Relaxed structures: Fm-3m CdF2(111) on C2/c BiO2(111)

4 cells of CdF2(111) on 1 of BiO2(111), with [1-21] along [1-10]; the film is strained by +3.3% and −1.9% in the plane and −0.6% along its normal. The learned potential PET-MAD placed the film on the substrate, for up to three pairs of terminations. DFT then relaxed up to 6 Å on each side of the interface, with the rest of the substrate held and the rest of the film rigid, and the same atoms of each slab alone.

The interface (24 Bi, 24 Cd, 48 F and 48 O atoms), relaxed in r2SCAN+rVV10:
144
Lattice="6.6965 0 0 -0.3622 7.5821 0 0 0 50.4" pbc="T T F"
O 0.992 4.728 6.634
O 4.366 3.745 6.827
O 0.344 1.889 7.076
O 4.569 0.092 7.419
Bi 6.229 3.757 7.706
O 1.498 7.317 7.658
Bi 3.258 1.812 7.825
Bi 2.557 5.417 7.917
Bi 6.547 0.064 7.975
O 5.787 5.639 8.689
O 5.105 2.527 9.011
O 1.482 3.647 9.059
O 0.042 0.521 9.97
O 3.192 1.213 9.973
O 1.999 5.986 10.298
Bi 5 2.181 11.126
O 3.674 3.929 11.074
Bi 1.809 0.25 11.18
Bi 1.601 4.028 11.153
O 6.225 4.139 11.19
Bi 4.911 5.876 11.198
O 1.175 2.095 11.956
O 0.023 6.814 12.294
O 3.507 0.025 12.441
O 1.732 4.617 13.185
O 4.854 5.412 13.333
O 4.064 2.547 13.67
O 5.693 0.49 14.428
Bi -0.032 6.344 14.425
Bi 3.616 0.61 14.471
O 1.538 0.73 14.514
Bi 0.204 2.458 14.517
Bi 3.435 4.401 14.471
O 2.805 6.254 15.271
O 2.015 3.39 15.609
O 5.137 4.184 15.757
O 3.725 1.194 16.5
O 0.15 1.988 16.648
O 5.694 6.706 16.985
Bi 1.96 2.92 17.74
O 0.627 4.648 17.743
Bi 5.427 0.977 17.786
Bi 5.246 4.768 17.786
O 3.168 4.888 17.829
Bi 1.834 6.616 17.832
O 4.797 2.83 18.587
O 3.645 7.548 18.924
O 0.432 0.76 19.072
O 5.354 5.352 19.815
O 1.78 6.146 19.963
O 0.99 3.282 20.301
Bi 3.588 7.083 21.049
O 2.633 1.217 21.053
Bi 0.561 1.345 21.104
Bi 3.841 3.208 21.122
Bi 0.354 5.13 21.094
O 5.18 1.471 21.195
O -0.221 6.984 21.92
O 5.6 4.206 22.238
O 2.077 4.902 22.355
O 0.706 1.808 23.157
O 3.681 2.838 23.229
O 2.724 7.327 23.673
Bi 5.578 3.53 24.392
Bi 2.239 5.379 24.39
Bi 5.711 7.398 24.396
Bi 2.489 1.647 24.473
O 0.185 5.589 24.552
O 4.258 5.241 24.854
O 1.753 3.498 25.263
O 4.345 1.679 25.434
O 1.039 0.627 25.522
F 2.207 5.828 26.56
F 5.386 7.227 26.641
F 5.709 3.719 26.845
F 2.393 1.806 27.405
Cd 4.586 1.746 27.629
Cd 1.191 3.664 27.557
Cd 4.479 5.53 27.616
Cd 0.971 7.492 27.652
F 0.074 5.562 28.341
F -0.012 1.688 28.373
F 3.36 3.864 28.36
F 3.301 7.314 28.42
F 4.559 1.853 29.907
F 1.18 3.673 29.872
F 1.02 7.504 29.939
F 4.546 5.576 29.961
Cd 0.16 1.809 30.676
Cd 3.42 3.71 30.678
Cd 0.013 5.582 30.685
Cd 3.256 7.495 30.685
F 2.227 5.581 31.426
F 5.471 7.515 31.439
F 2.391 1.812 31.455
F 5.676 3.675 31.455
F 0.199 1.856 32.982
F 3.457 3.751 32.982
F 0.018 5.647 32.982
F 3.276 7.542 32.982
Cd 2.427 1.846 33.751
Cd 5.684 3.741 33.751
Cd 2.245 5.637 33.751
Cd 5.503 7.532 33.751
F 4.655 1.835 34.519
F 1.216 3.731 34.519
F 4.474 5.627 34.519
F 1.035 7.522 34.519
F 2.431 1.856 36.068
F 5.689 3.751 36.068
F 2.25 5.647 36.068
F 5.508 7.542 36.068
Cd 4.659 1.846 36.837
Cd 1.22 3.741 36.837
Cd 4.478 5.637 36.837
Cd 1.039 7.532 36.837
F 0.191 1.835 37.605
F 3.448 3.731 37.605
F 0.009 5.627 37.605
F 3.267 7.522 37.605
F 4.676 1.891 39.138
F 1.237 3.787 39.138
F 4.495 5.682 39.138
F 1.056 7.578 39.138
Cd 0.21 1.89 39.911
Cd 3.468 3.785 39.911
Cd 0.029 5.681 39.911
Cd 3.287 7.576 39.911
F 2.44 1.885 40.665
F 5.698 3.781 40.665
F 2.259 5.676 40.665
F 5.517 7.572 40.665
F 3.667 0.043 42.207
F 0.228 1.938 42.207
F 3.486 3.833 42.207
F 0.047 5.729 42.207
Cd 5.901 0.045 42.991
Cd 2.462 1.94 42.991
Cd 5.72 3.836 42.991
Cd 2.281 5.731 42.991
F 1.44 0.07 43.757
F 4.698 1.966 43.757
F 1.259 3.861 43.757
F 4.517 5.757 43.757

The strained slab of Fm-3m CdF2(111) alone (24 Cd and 48 F atoms), relaxed in r2SCAN+rVV10:
72
Lattice="6.6965 0 0 -0.3622 7.5821 0 0 0 30.24" pbc="T T F"
F 2.398 1.718 6.668
F 5.656 3.613 6.67
F 2.217 5.508 6.669
F 5.475 7.405 6.669
Cd 4.634 1.742 7.438
Cd 1.196 3.637 7.438
Cd 4.454 5.533 7.437
Cd 1.015 7.429 7.437
F 0.169 1.739 8.198
F 3.428 3.635 8.199
F -0.011 5.53 8.199
F 3.246 7.425 8.199
F 4.654 1.791 9.744
F 1.215 3.689 9.745
F 4.472 5.583 9.743
F 1.034 7.479 9.744
Cd 0.187 1.789 10.507
Cd 3.445 3.684 10.508
Cd 0.005 5.58 10.508
Cd 3.263 7.475 10.507
F 2.417 1.785 11.271
F 5.675 3.681 11.271
F 2.235 5.575 11.27
F 5.493 7.473 11.271
F 0.206 1.843 12.809
F 3.464 3.738 12.809
F 0.025 5.634 12.809
F 3.283 7.529 12.809
Cd 2.433 1.833 13.578
Cd 5.691 3.728 13.578
Cd 2.252 5.624 13.578
Cd 5.51 7.519 13.578
F 4.662 1.822 14.346
F 1.223 3.718 14.346
F 4.481 5.613 14.346
F 1.042 7.509 14.346
F 2.438 1.843 15.895
F 5.696 3.738 15.895
F 2.257 5.634 15.895
F 5.515 7.529 15.895
Cd 4.666 1.833 16.664
Cd 1.227 3.728 16.664
Cd 4.485 5.624 16.664
Cd 1.046 7.519 16.664
F 0.197 1.822 17.432
F 3.455 3.718 17.432
F 0.016 5.613 17.432
F 3.274 7.509 17.432
F 4.683 1.878 18.965
F 1.244 3.774 18.965
F 4.502 5.669 18.965
F 1.063 7.565 18.965
Cd 0.217 1.877 19.738
Cd 3.475 3.772 19.738
Cd 0.036 5.668 19.738
Cd 3.294 7.563 19.738
F 2.447 1.872 20.492
F 5.705 3.768 20.492
F 2.266 5.663 20.492
F 5.524 7.559 20.492
F 3.674 0.029 22.033
F 0.235 1.925 22.033
F 3.493 3.82 22.033
F 0.054 5.716 22.033
Cd 5.908 0.032 22.818
Cd 2.469 1.927 22.818
Cd 5.727 3.823 22.818
Cd 2.288 5.718 22.818
F 1.447 0.057 23.584
F 4.705 1.953 23.584
F 1.266 3.848 23.584
F 4.524 5.744 23.584
